Relaxed point defects in CdZn2Sn3N6 (C222)

Each is one defect in a periodic cell, named by the atoms that it adds and removes. Nearby atoms may have rearranged, and its site needn't be the most stable one. Unless it was free, the lattice is the bulk crystal's, which may come from another functional.

N in place of one Cd atom (Cd5N37Sn18Zn12, charge +1), loosely relaxed in r2SCAN+rVV10:
72
Lattice="0 0 9.6726 -7.2272 -7.2069 0 7.2272 -7.2069 0" pbc="T T T"
N 0.31 -14.099 0.316
N -6.253 -6.247 1.041
N -1.213 -10.789 1.141
N 3.586 -10.83 1.166
N -3.661 -8.533 1.234
N 1.212 -3.625 1.167
N -1.266 -1.298 1.228
N 1.116 -8.499 1.273
N -1.13 -5.923 1.28
N 3.687 -5.903 1.264
Sn 4.829 -7.233 2.346
Sn -2.411 -9.665 2.435
Sn 2.408 -9.637 2.405
Sn 0.009 -7.201 2.438
Sn -2.412 -4.763 2.403
Sn 2.408 -4.769 2.424
Sn -0.035 -2.464 2.357
Sn -0.158 -11.865 2.518
Sn -4.739 -7.388 2.509
N 3.703 -8.51 3.544
N -3.771 -5.912 3.504
N 1.209 -10.843 3.636
N -1.138 -8.502 3.573
N 5.932 -5.954 3.572
N 1.136 -5.911 3.589
N 1.232 -1.338 3.577
N -1.217 -3.616 3.654
N 3.613 -3.609 3.681
Cd -2.432 -7.201 4.839
Cd 2.467 -7.193 4.831
Zn 0.006 -4.754 4.836
Zn -2.386 -2.42 4.833
Zn 2.385 -11.996 4.86
Zn -0.015 -9.634 4.853
Zn 4.796 -4.792 4.877
Zn 2.397 -2.462 4.879
Cd -0.013 -0.021 4.875
N -1.198 -10.818 5.999
N -3.614 -3.607 5.973
N 1.184 -3.596 6.037
N 1.276 -13.118 6.113
N -3.71 -8.486 6.106
N 1.134 -8.494 6.061
N -1.134 -5.917 6.07
N -1.284 -1.305 6.143
N 3.716 -5.934 6.151
Sn -2.427 -9.666 7.24
Sn 2.424 -9.62 7.205
Sn -0.001 -7.211 7.222
Sn -2.381 -4.741 7.216
Sn -0.009 -11.98 7.277
Sn -4.853 -7.209 7.291
Sn 4.875 -7.201 7.341
Sn 2.401 -4.772 7.257
Sn 0.01 -2.412 7.328
N -1.127 -8.512 8.371
N 3.682 -8.512 8.411
N -3.66 -5.909 8.383
N 1.112 -5.929 8.392
N -1.255 -13.084 8.462
N 1.21 -10.777 8.478
N -5.924 -8.49 8.464
N -1.209 -3.621 8.512
N 3.607 -3.608 8.5
Zn 2.597 -11.78 9.447
Zn 0.012 -9.606 9.646
Cd -2.373 -7.206 9.647
Zn -2.421 -11.988 9.657
Cd 2.401 -7.201 9.666
Zn 0.004 -4.786 9.665
Zn 2.391 -2.455 9.659
Zn -2.368 -2.399 9.657

N in place of one Cd atom (Cd5N37Sn18Zn12, charge +3), loosely relaxed in r2SCAN+rVV10:
72
Lattice="0 0 9.6726 -7.2272 -7.2069 0 7.2272 -7.2069 0" pbc="T T T"
Zn 2.335 -11.991 0.03
Zn -0.008 -9.611 0.006
Cd -2.391 -7.214 0.025
Zn -0.009 -4.82 0.007
N -0.03 -0.98 0.031
Zn 2.61 -2.629 0.211
N -0.863 -1.139 0.869
N 1.236 -13.171 1.193
N -1.215 -10.781 1.163
N 3.63 -10.79 1.185
N 3.669 -5.873 1.228
N 1.213 -3.646 1.185
N -3.677 -8.501 1.299
N 1.115 -8.468 1.275
N -1.13 -5.898 1.295
Sn 0.05 -11.957 2.324
Sn 2.397 -9.627 2.391
Sn -4.85 -7.168 2.365
Sn -0.02 -7.207 2.445
Sn -2.437 -4.779 2.426
Sn -2.384 -9.655 2.453
Sn 4.772 -7.02 2.474
Sn 2.425 -4.789 2.477
Sn 0.147 -2.583 2.575
N 3.789 -8.489 3.467
N -1.233 -13.053 3.561
N 1.206 -10.782 3.64
N -5.936 -8.47 3.588
N -1.14 -8.495 3.611
N -3.717 -5.915 3.583
N 1.131 -5.923 3.6
N -3.616 -10.8 3.698
N -1.232 -3.59 3.68
Cd -0.005 -14.378 4.838
Zn 2.389 -11.93 4.795
Zn -0.001 -9.66 4.84
Zn 4.783 -9.617 4.828
Cd -2.456 -7.23 4.834
Cd 2.451 -7.23 4.841
Zn -0.011 -4.83 4.847
Zn -2.399 -11.942 4.886
Zn 2.427 -2.42 4.856
N -1.212 -10.782 6.034
N 3.602 -10.795 5.988
N 1.206 -3.582 6.006
N 1.216 -13.056 6.121
N 1.135 -8.493 6.072
N 5.917 -8.458 6.091
N -1.152 -5.923 6.085
N 3.696 -5.908 6.103
N -3.799 -8.492 6.205
Sn -0.167 -2.566 7.116
Sn 2.373 -9.652 7.24
Sn 0.003 -7.211 7.234
Sn -4.773 -7.013 7.192
Sn -2.44 -4.782 7.21
Sn -2.412 -9.635 7.282
Sn 4.834 -7.156 7.319
Sn 2.409 -4.775 7.258
Sn -0.066 -11.958 7.358
N -1.13 -8.477 8.398
N 3.674 -8.499 8.388
N 1.109 -5.899 8.388
N -1.255 -13.159 8.492
N 1.201 -10.785 8.523
N -3.679 -5.878 8.454
N -1.224 -3.642 8.5
N 3.578 -3.58 8.494
N 0.767 -1.097 8.837
Zn -2.598 -2.608 9.496
Zn -2.349 -11.984 9.651
Cd 2.383 -7.206 9.653

N in place of one Cd atom (Cd5N37Sn18Zn12, charge -1), loosely relaxed in r2SCAN+rVV10:
72
Lattice="0 0 9.6726 -7.2272 -7.2069 0 7.2272 -7.2069 0" pbc="T T T"
Zn -2.438 -11.881 0.163
N 0.067 -13.879 0.419
N 1.078 -13.089 1.115
N 3.542 -10.857 1.115
N 1.217 -3.651 1.148
N -1.238 -10.672 1.214
N -3.727 -8.49 1.224
N 1.136 -8.491 1.244
N -1.131 -5.931 1.253
N 3.691 -5.931 1.275
N -1.395 -1.466 1.288
Sn -4.934 -7.229 2.305
Sn 2.428 -9.639 2.389
Sn 4.868 -7.26 2.356
Sn 0.013 -7.203 2.415
Sn -2.443 -4.767 2.362
Sn 2.411 -4.776 2.421
Sn -0.041 -2.492 2.354
Sn -0.083 -11.853 2.451
Sn -2.469 -9.569 2.463
N -3.802 -5.921 3.442
N -1.277 -13.128 3.534
N 1.243 -1.324 3.502
N 1.211 -10.786 3.648
N -1.144 -8.452 3.589
N 3.693 -8.502 3.557
N 1.152 -5.933 3.579
N -1.218 -3.676 3.648
N 3.605 -3.604 3.667
Zn -2.401 -11.987 4.841
Zn 2.392 -11.989 4.812
Zn 0.012 -9.607 4.841
Cd -2.51 -7.155 4.798
Zn -0.009 -4.796 4.826
Zn -2.397 -2.452 4.806
Zn 2.384 -2.441 4.83
Cd 0.008 -0.022 4.827
Cd 2.505 -7.18 4.857
N -1.18 -10.797 5.957
N 1.219 -3.652 5.995
N -3.619 -3.615 5.963
N -3.7 -8.511 6.09
N 1.147 -8.466 6.061
N -5.911 -5.922 6.07
N -1.168 -5.929 6.077
N -1.252 -1.362 6.075
N 3.783 -5.936 6.16
Sn -2.395 -9.668 7.208
Sn 2.43 -9.623 7.201
Sn -0.007 -7.203 7.213
Sn -2.438 -4.771 7.232
Sn 2.446 -4.792 7.24
Sn -0.071 -12.078 7.26
Sn -4.876 -7.252 7.274
Sn 5.071 -7.16 7.339
Sn 0.021 -2.474 7.271
N 3.753 -8.479 8.336
N 1.179 -10.781 8.411
N -1.131 -8.501 8.364
N -3.72 -5.928 8.388
N 1.137 -5.932 8.377
N 1.276 -1.344 8.409
N -3.536 -10.871 8.498
N -1.212 -3.657 8.48
N -0.821 -13.287 9.474
Zn 2.369 -11.925 9.554
Zn 0.013 -9.627 9.627
Cd -2.407 -7.213 9.635
Cd 2.453 -7.229 9.622
Zn 0.006 -4.804 9.643
Zn -2.413 -2.45 9.616
Zn 2.38 -2.449 9.634

N in place of one Cd atom (Cd5N37Sn18Zn12, charge +2, atomic moments summing to 0.8 μB), loosely relaxed in r2SCAN+rVV10:
72
Lattice="0 0 9.6726 -7.2272 -7.2069 0 7.2272 -7.2069 0" pbc="T T T"
Zn -2.395 -11.955 0.002
Zn 2.376 -11.951 0.013
Zn -0.009 -9.595 0.007
Cd -2.378 -7.214 0.009
Cd 2.368 -7.213 0
Zn -0.006 -4.86 0.005
N -0.009 -0.502 0.005
Zn 2.496 -2.56 0.139
N -0.833 -1.141 0.85
N 1.279 -13.116 1.216
N -1.221 -10.769 1.166
N 3.694 -5.908 1.229
N 1.245 -3.715 1.162
N -3.589 -3.579 1.185
N -3.689 -8.505 1.267
N 1.113 -8.48 1.311
N -1.129 -5.93 1.314
Sn 4.949 -7.126 2.282
Sn 0.031 -11.93 2.359
Sn 2.434 -9.616 2.418
Sn -4.848 -7.198 2.37
Sn -2.425 -4.781 2.431
Sn 0.107 -2.535 2.39
Sn -2.418 -9.653 2.451
Sn -0.023 -7.218 2.491
Sn 2.445 -4.826 2.477
N 3.87 -8.473 3.426
N -1.236 -13.086 3.532
N 1.254 -1.289 3.536
N -1.18 -8.499 3.634
N -3.732 -5.918 3.567
N 1.143 -5.932 3.629
N -1.19 -3.569 3.618
N 1.226 -10.79 3.654
N 3.589 -3.591 3.71
Cd -0.004 -14.404 4.84
Zn -2.398 -11.972 4.848
Zn 2.383 -11.976 4.841
Zn -0.004 -9.658 4.84
Cd 2.527 -7.246 4.796
Zn -0.007 -4.771 4.843
Zn -2.371 -2.411 4.82
Cd -2.541 -7.253 4.885
Zn 2.359 -2.414 4.867
N -1.235 -10.784 6.029
N 3.622 -10.794 5.976
N 1.168 -8.493 6.046
N -1.165 -5.929 6.051
N 3.716 -5.917 6.12
N 1.171 -3.569 6.064
N -1.266 -1.283 6.145
N 1.218 -13.09 6.157
N -3.885 -8.473 6.26
Sn 2.398 -9.651 7.233
Sn 0.002 -7.218 7.189
Sn -2.469 -4.827 7.209
Sn -0.049 -11.93 7.325
Sn -2.454 -9.62 7.266
Sn 4.832 -7.197 7.313
Sn 2.404 -4.782 7.254
Sn -0.125 -2.534 7.295
Sn -4.969 -7.128 7.406
N -1.128 -8.483 8.369
N 3.677 -8.507 8.416
N 1.112 -5.935 8.369
N -1.297 -13.114 8.47
N 1.202 -10.768 8.518
N -3.714 -5.908 8.461
N -1.262 -3.717 8.521
N 3.571 -3.582 8.502
N 0.822 -1.145 8.832
Zn -2.511 -2.561 9.545

N in place of one Zn atom (Cd6N37Sn18Zn11, charge +1), loosely relaxed in r2SCAN+rVV10:
72
Lattice="0 0 9.6726 -7.2272 -7.2069 0 7.2272 -7.2069 0" pbc="T T T"
Cd 2.35 -7.241 0.003
Zn -2.371 -2.456 0.008
Zn -4.791 -4.794 0.101
N 0.173 -9.831 0.247
N -0.792 -10.674 0.982
N 0.987 -8.908 1.037
N -1.125 -5.93 1.24
N 3.697 -5.903 1.218
N -3.533 -3.653 1.187
N 1.191 -3.588 1.17
N -3.664 -8.526 1.253
N -5.884 -5.997 1.291
N -1.273 -1.294 1.264
Sn -2.32 -9.654 2.319
Sn -0.017 -7.295 2.292
Sn 0.108 -12.016 2.424
Sn 2.45 -9.754 2.412
Sn 4.824 -7.201 2.389
Sn 2.411 -4.756 2.379
Sn -0.012 -2.438 2.431
Sn -4.768 -7.261 2.469
Sn -2.368 -4.804 2.462
N -1.283 -13.081 3.521
N -1.083 -8.536 3.534
N 3.662 -8.493 3.518
N 1.14 -6.009 3.457
N -3.542 -10.81 3.578
N -3.688 -5.912 3.616
N 1.254 -1.287 3.596
N 1.235 -10.833 3.707
N -1.209 -3.593 3.691
Zn -2.4 -11.971 4.83
Zn 4.781 -9.626 4.849
Cd -2.368 -7.228 4.836
Cd 2.393 -7.234 4.843
Zn 0.016 -4.791 4.786
Zn 2.416 -2.445 4.787
Cd 0.005 -14.341 4.861
Zn 2.408 -11.963 4.907
Zn 0.017 -9.666 4.861
N -1.242 -10.78 6.028
N -3.773 -8.458 6.03
N 1.24 -3.643 5.953
N 3.536 -10.74 6.085
N 1.102 -8.498 6.15
N 3.701 -5.929 6.09
N -1.14 -5.841 6.053
N -1.274 -1.289 6.082
N 1.204 -12.994 6.211
Sn -2.478 -9.575 7.218
Sn -4.851 -7.163 7.239
Sn -0.069 -7.165 7.242
Sn 2.414 -4.781 7.245
Sn -2.424 -4.723 7.243
Sn 0.024 -2.467 7.201
Sn 4.818 -7.229 7.253
Sn -0.095 -11.864 7.382
Sn 2.332 -9.598 7.38
N -1.325 -8.327 8.269
N 1.122 -5.918 8.405
N 5.935 -5.947 8.437
N -3.775 -5.81 8.38
N 1.287 -1.308 8.365
N -3.622 -10.797 8.481
N 3.698 -8.498 8.458
N -1.183 -3.593 8.477
N 1.007 -10.66 8.973
Cd -2.485 -7.145 9.638
Zn 4.788 -4.782 9.578
Cd -7.193 -7.238 9.671
Zn -0.002 -4.755 9.658
Zn 2.397 -2.435 9.655

N in place of one Zn atom (Cd6N37Sn18Zn11, charge +3), loosely relaxed in r2SCAN+rVV10:
72
Lattice="0 0 9.6726 -7.2272 -7.2069 0 7.2272 -7.2069 0" pbc="T T T"
Zn 4.774 -4.805 0.048
Zn 2.365 -2.428 0.006
Cd -0.014 -0.029 0.003
Zn -4.783 -4.827 0.093
N 0.884 -8.766 0.737
N -3.576 -3.616 1.12
N -1.316 -10.905 1.205
N -3.702 -8.5 1.246
N -1.164 -5.886 1.192
N 1.187 -3.584 1.195
N 1.254 -13.118 1.263
N 3.627 -5.963 1.319
N -1.279 -1.3 1.304
Sn 2.376 -9.771 2.326
Sn -0.107 -7.214 2.313
Sn -0.087 -11.996 2.39
Sn -2.45 -9.713 2.383
Sn -4.826 -7.202 2.415
Sn 4.8 -7.234 2.447
Sn -2.403 -4.757 2.423
Sn 2.372 -4.757 2.437
Sn 0.009 -2.425 2.466
N 3.576 -8.556 3.49
N -1.112 -8.539 3.489
N 1.069 -5.995 3.495
N 1.158 -10.815 3.613
N -5.923 -8.476 3.616
N 5.925 -5.956 3.615
N -3.691 -5.905 3.572
N -1.215 -3.615 3.687
N 3.573 -3.608 3.698
Zn 2.389 -11.965 4.814
Zn -0.009 -9.644 4.798
Cd -2.398 -7.24 4.798
Cd 2.4 -7.202 4.788
Zn -0.024 -4.805 4.821
Zn 4.793 -4.779 4.815
Zn -2.441 -2.44 4.806
Cd 0.034 -14.371 4.882
Zn 2.422 -2.435 4.865
N -1.208 -10.785 6.004
N 3.584 -10.818 6.016
N 1.184 -3.622 5.976
N 1.105 -8.504 6.097
N 5.915 -8.501 6.061
N -1.161 -5.96 6.142
N 3.661 -5.917 6.09
N 1.283 -13.009 6.197
N -3.609 -8.485 6.189
Sn 2.473 -9.563 7.205
Sn 4.835 -7.183 7.221
Sn 0.089 -7.141 7.241
Sn 2.412 -4.729 7.233
Sn -0.024 -2.447 7.212
Sn -0.074 -11.924 7.306
Sn -2.397 -9.725 7.31
Sn -4.834 -7.198 7.28
Sn -2.42 -4.752 7.278
N -1.305 -13.109 8.432
N 3.712 -8.476 8.412
N -3.701 -5.904 8.433
N 1.152 -5.874 8.432
N 1.255 -1.307 8.373
N -1.206 -3.589 8.484
N 3.599 -3.612 8.542
N 0.992 -10.43 8.7
N -0.733 -8.708 8.657
N 0.331 -9.341 9.291
Cd 2.465 -7.156 9.641
Cd -2.414 -7.248 9.668
Zn 0 -4.71 9.668
Zn -2.362 -2.417 9.67

N in place of one Zn atom (Cd6N37Sn18Zn11, charge -1), loosely relaxed in r2SCAN+rVV10:
72
Lattice="0 0 9.6726 -7.2272 -7.2069 0 7.2272 -7.2069 0" pbc="T T T"
Cd 0.012 -14.349 0.039
Zn 2.417 -11.968 0.043
Zn -0.007 -4.811 0.036
Zn -2.409 -2.443 0.021
Zn 2.397 -2.438 0.039
N -0.996 -10.426 0.128
Cd -2.45 -7.23 0.108
Cd 2.439 -7.249 0.052
N -3.587 -3.608 1.209
N 1.197 -3.626 1.179
N 1.246 -13.043 1.335
N -3.695 -8.556 1.344
N -1.112 -5.95 1.31
N 3.762 -5.823 1.259
N -1.276 -1.281 1.264
N 1.269 -8.419 1.438
Sn -0.064 -11.753 2.389
Sn -4.851 -7.198 2.442
Sn 4.852 -7.168 2.425
Sn -2.4 -4.785 2.44
Sn 2.414 -4.752 2.446
Sn -0.018 -2.464 2.407
Sn -2.337 -9.759 2.452
Sn 2.469 -9.64 2.49
Sn 0.036 -7.226 2.481
N -1.252 -13.073 3.561
N -1.137 -8.491 3.616
N 3.79 -8.484 3.618
N -3.691 -5.924 3.582
N 1.141 -5.885 3.62
N 1.245 -1.312 3.557
N 1.25 -10.792 3.732
N -1.188 -3.63 3.671
N 3.568 -3.609 3.734
Cd 2.42 -7.235 4.831
Cd 7.215 -7.195 4.811
Zn 4.804 -4.791 4.833
Zn 2.341 -2.447 4.83
Zn 0.002 -9.641 4.858
Cd -2.424 -7.22 4.855
Zn -4.797 -4.783 4.863
Zn -0.021 -4.789 4.863
Zn -2.334 -2.441 4.859
N -1.222 -10.816 6.022
N -3.531 -3.621 5.981
N 1.144 -3.608 6.03
N -3.754 -8.504 6.089
N 1.143 -8.523 6.14
N -5.948 -5.949 6.078
N 3.673 -5.923 6.122
N -1.248 -1.285 6.137
N -1.119 -5.971 6.163
Sn -2.561 -9.75 7.19
Sn 2.469 -9.684 7.247
Sn 2.309 -4.831 7.231
Sn 0.043 -11.953 7.251
Sn 0.008 -7.269 7.297
Sn -4.833 -7.195 7.276
Sn 4.826 -7.204 7.26
Sn -2.398 -4.784 7.286
Sn -0.005 -2.439 7.312
N 1.431 -10.989 8.345
N -1.271 -13.103 8.389
N -1.243 -8.612 8.42
N 3.719 -8.503 8.408
N -3.633 -5.978 8.435
N 1.104 -5.979 8.456
N -1.199 -3.625 8.542
N 3.46 -3.636 8.456
N 1.273 -1.272 8.451
N -0.465 -9.455 9.263
Zn 4.744 -4.746 9.522

N in place of one Sn atom (Cd6N37Sn17Zn12, charge +1), loosely relaxed in r2SCAN+rVV10:
72
Lattice="0 0 9.6726 -7.2272 -7.2069 0 7.2272 -7.2069 0" pbc="T T T"
Cd -2.434 -7.248 0.039
Zn 2.414 -2.452 0.024
Zn 0.105 -9.736 0.05
N 3.597 -10.798 1.182
N 1.2 -3.607 1.182
N -1.243 -1.293 1.234
N -3.702 -8.546 1.336
N 1.132 -8.531 1.282
N -1.131 -5.916 1.254
N 3.677 -5.899 1.251
N -0.953 -11.194 1.393
N 0.759 -12.792 1.509
N -0.365 -12.264 2.057
Sn 4.844 -7.192 2.339
Sn -0.009 -7.224 2.401
Sn -2.421 -4.771 2.399
Sn 2.373 -4.784 2.423
Sn -0.027 -2.482 2.427
Sn -2.36 -9.756 2.481
Sn 2.381 -9.686 2.506
Sn -4.908 -7.204 2.477
N -1.032 -12.85 3.122
N -3.729 -5.92 3.532
N -1.136 -8.522 3.558
N 3.771 -8.433 3.556
N 1.104 -5.933 3.577
N 1.219 -1.304 3.598
N -1.222 -3.638 3.675
N 3.584 -3.634 3.676
N 1.324 -10.705 3.838
Cd -0.026 -14.233 4.709
Zn -2.393 -11.877 4.834
Zn 2.418 -11.932 4.832
Zn 0.041 -9.652 4.814
Cd -2.414 -7.208 4.818
Cd 2.415 -7.219 4.833
Zn -2.389 -2.42 4.833
Zn 2.394 -2.434 4.848
Zn -0.025 -4.803 4.866
N -1.193 -10.787 6.004
N -3.546 -3.606 6.031
N 1.203 -3.608 6.01
N -1.215 -1.214 6.031
N 1.293 -13.121 6.089
N -3.682 -8.508 6.112
N 1.119 -8.463 6.131
N 3.739 -5.884 6.062
N -1.156 -5.955 6.155
Sn 0.02 -11.957 7.223
Sn 2.432 -9.636 7.198
Sn -4.816 -7.2 7.25
Sn 4.84 -7.202 7.221
Sn 2.422 -4.766 7.249
Sn 0.001 -2.417 7.232
Sn -2.396 -9.651 7.276
Sn -0.007 -7.229 7.323
Sn -2.407 -4.767 7.307
N -1.248 -13.118 8.39
N -5.924 -8.498 8.424
N 3.717 -8.494 8.378
N 1.147 -5.901 8.419
N -3.59 -10.82 8.53
N 1.225 -10.801 8.451
N -1.109 -8.576 8.499
N -3.733 -5.915 8.473
N -1.181 -3.579 8.502
Zn 2.405 -11.85 9.65
Zn 4.787 -4.867 9.617
Cd 2.4 -7.253 9.665
Cd -7.204 -7.202 9.651
Zn 0.006 -4.76 9.671
Zn -2.414 -2.439 9.66

N in place of one Sn atom (Cd6N37Sn17Zn12, charge +3), loosely relaxed in r2SCAN+rVV10:
72
Lattice="0 0 9.6726 -7.2272 -7.2069 0 7.2272 -7.2069 0" pbc="T T T"
Zn -2.383 -11.999 0.025
Zn 2.438 -11.892 0
Zn -0.001 -9.586 0.024
Cd -2.48 -7.127 0.037
Cd -7.066 -7.14 0.094
N 1.408 -12.98 1.238
N -1.182 -10.803 1.178
N 3.632 -10.721 1.152
N 5.976 -8.437 1.223
N 1.21 -3.635 1.161
N 1.114 -8.461 1.282
N -1.196 -5.905 1.313
N 3.7 -5.901 1.277
N -3.945 -8.42 1.629
Sn -0.187 -2.607 2.247
Sn 0.122 -11.966 2.425
Sn 2.407 -9.606 2.426
N -4.821 -8.292 2.418
Sn -0.021 -7.187 2.434
Sn 4.836 -7.186 2.424
Sn -2.547 -4.773 2.429
Sn 2.401 -4.806 2.433
Sn -2.237 -9.81 2.612
N -5.701 -8.417 3.207
N -1.217 -13.103 3.543
N 3.706 -8.467 3.569
N -1.166 -8.435 3.634
N 1.111 -5.907 3.592
N -3.848 -5.812 3.585
N 1.18 -10.716 3.704
N -1.236 -3.615 3.676
N 3.595 -3.625 3.7
Cd 0.062 -14.335 4.818
Zn 2.373 -11.907 4.839
Zn 4.81 -9.601 4.835
Cd -2.583 -7.144 4.758
Zn -0.046 -4.805 4.841
Zn -2.343 -12.038 4.88
Zn 0.005 -9.596 4.892
Cd 2.411 -7.21 4.854
Zn 2.565 -2.61 5.043
N -1.201 -10.797 6.029
N 3.598 -10.753 6.007
N 1.191 -3.642 6.001
N -1.209 -1.265 6.045
N 1.293 -13.096 6.125
N -3.683 -8.501 6.128
N 1.095 -8.458 6.141
N -1.216 -5.926 6.07
N 3.728 -5.926 6.118
Sn -2.445 -4.729 7.239
Sn -0.015 -2.455 7.238
Sn 0.021 -11.939 7.289
Sn -2.409 -9.664 7.293
Sn 2.411 -9.591 7.261
Sn -4.825 -7.197 7.269
Sn -0.081 -7.2 7.26
Sn 4.89 -7.2 7.264
Sn 2.403 -4.83 7.257
N 3.715 -8.454 8.39
N -3.714 -5.886 8.409
N 1.083 -5.927 8.403
N 1.27 -1.304 8.402
N -1.219 -13.121 8.458
N 1.204 -10.743 8.521
N -1.207 -8.473 8.482
N -1.217 -3.596 8.499
N 3.615 -3.647 8.521
Zn 2.235 -2.628 9.487
Zn 4.805 -9.597 9.635
Zn -0.075 -4.836 9.64
Cd 2.412 -7.199 9.669

N in place of one Sn atom (Cd6N37Sn17Zn12, charge -1), loosely relaxed in r2SCAN+rVV10:
72
Lattice="0 0 9.6726 -7.2272 -7.2069 0 7.2272 -7.2069 0" pbc="T T T"
Zn -2.386 -11.954 0.013
Zn 2.447 -11.94 0.027
Zn -0.024 -9.597 0.022
Zn -0.055 -4.808 0.023
Zn -2.382 -2.48 0.047
Zn 2.368 -2.419 0.041
Cd -7.081 -7.186 0.091
Cd -2.588 -7.212 0.17
N 1.209 -3.671 1.136
N -1.216 -10.767 1.208
N -3.575 -3.626 1.243
N -1.248 -1.276 1.237
N 1.134 -8.481 1.291
N -1.189 -5.903 1.307
N 3.719 -5.91 1.272
N -5.776 -5.921 1.367
N -3.934 -8.476 1.512
Sn 0.034 -11.966 2.419
Sn 2.439 -9.633 2.426
Sn -0.028 -7.187 2.43
Sn 4.864 -7.203 2.418
N -4.818 -6.33 2.403
Sn 2.419 -4.778 2.425
Sn 0.056 -2.439 2.367
Sn -2.445 -9.634 2.482
N -4.591 -7.702 2.63
Sn -2.568 -4.926 2.62
N -5.649 -8.474 3.335
N -1.218 -13.14 3.594
N 3.711 -8.47 3.581
N -1.182 -8.445 3.62
N 1.144 -5.925 3.583
N -1.139 -3.551 3.646
N 1.212 -10.774 3.685
N 3.648 -3.668 3.706
Cd -2.635 -6.995 4.619
Cd -6.996 -7.25 4.681
Zn -4.766 -9.635 4.807
Zn -0.005 -4.749 4.818
Zn -2.341 -2.414 4.811
Zn -2.36 -12.016 4.866
Zn 2.383 -11.907 4.859
Zn -0.021 -9.597 4.853
Cd 2.427 -7.196 4.875
N -1.196 -10.791 6.032
N 3.632 -10.76 6.007
N -3.654 -8.424 6.042
N 1.247 -3.586 5.992
N 1.306 -13.092 6.094
N 1.108 -8.478 6.146
N -1.169 -5.916 6.061
N -1.173 -1.232 6.054
N 3.731 -5.917 6.162
Sn -2.414 -9.598 7.243
Sn -2.403 -4.75 7.244
Sn 0.027 -2.44 7.241
Sn 0.022 -11.946 7.272
Sn 2.422 -9.616 7.278
Sn -4.794 -7.184 7.25
Sn -0.061 -7.18 7.266
Sn 4.904 -7.209 7.278
Sn 2.426 -4.748 7.275
N -5.917 -8.493 8.388
N 3.744 -8.501 8.423
N -3.682 -5.888 8.412
N 1.12 -5.905 8.399
N -1.205 -13.119 8.462
N -3.601 -10.761 8.521
N 1.211 -10.777 8.535
N -1.207 -8.439 8.471
N -1.187 -3.596 8.487
Cd 2.422 -7.196 9.668

N in place of one Sn atom (Cd6N37Sn17Zn12, charge +2, atomic moments summing to 0.7 μB), loosely relaxed in r2SCAN+rVV10:
72
Lattice="0 0 9.6726 -7.2272 -7.2069 0 7.2272 -7.2069 0" pbc="T T T"
Zn 0.09 -9.738 0.039
Cd -2.438 -7.25 0.025
Zn 2.41 -2.455 0.018
N 3.605 -10.817 1.174
N -1.131 -5.926 1.244
N 1.194 -3.61 1.171
N -1.248 -1.293 1.242
N -3.699 -8.55 1.326
N 1.125 -8.541 1.283
N 3.673 -5.899 1.253
N -0.956 -11.18 1.405
N 0.767 -12.767 1.53
N -0.375 -12.259 2.059
Sn 4.847 -7.181 2.333
Sn 2.46 -9.619 2.434
Sn -0.016 -7.223 2.403
Sn -2.411 -4.787 2.398
Sn 2.363 -4.782 2.42
Sn -0.029 -2.49 2.423
Sn -2.376 -9.758 2.483
Sn -4.904 -7.228 2.473
N -1.035 -12.844 3.13
N -3.737 -5.926 3.52
N -1.127 -8.541 3.555
N 3.775 -8.428 3.564
N 1.099 -5.936 3.575
N 1.214 -1.313 3.595
N -1.229 -3.639 3.674
N 3.575 -3.638 3.677
N 1.444 -10.602 3.934
Cd -0.03 -14.254 4.713
Zn -2.408 -11.872 4.844
Cd -2.418 -7.222 4.81
Cd 2.42 -7.19 4.839
Zn -2.372 -2.416 4.84
Zn 2.388 -2.439 4.849
Zn 0.018 -9.617 4.855
Zn -4.768 -4.785 4.866
Zn -0.029 -4.803 4.864
N -1.188 -10.793 6.002
N 6.006 -8.421 6.038
N -3.563 -3.595 6.016
N 1.196 -3.612 6.008
N 1.286 -13.126 6.083
N -3.684 -8.513 6.108
N 1.136 -8.466 6.124
N -1.166 -5.958 6.141
N 3.742 -5.882 6.073
Sn 0.018 -11.963 7.23
Sn 2.435 -9.633 7.222
Sn -4.82 -7.211 7.248
Sn 4.84 -7.2 7.231
Sn 2.415 -4.764 7.248
Sn -0.003 -2.422 7.231
Sn -2.401 -9.655 7.273
Sn -0.015 -7.231 7.308
Sn -2.418 -4.772 7.294
N -1.246 -13.119 8.402
N 3.715 -8.49 8.39
N 1.137 -5.909 8.407
N 1.296 -1.293 8.423
N -3.594 -10.822 8.527
N 1.222 -10.803 8.453
N -1.108 -8.578 8.487
N -3.739 -5.916 8.462
N -1.194 -3.588 8.491
Zn 2.395 -11.863 9.646
Zn 4.778 -4.866 9.613
Cd -7.205 -7.208 9.656
Cd 2.39 -7.239 9.659
Zn 0.002 -4.763 9.662
Zn -2.405 -2.44 9.653
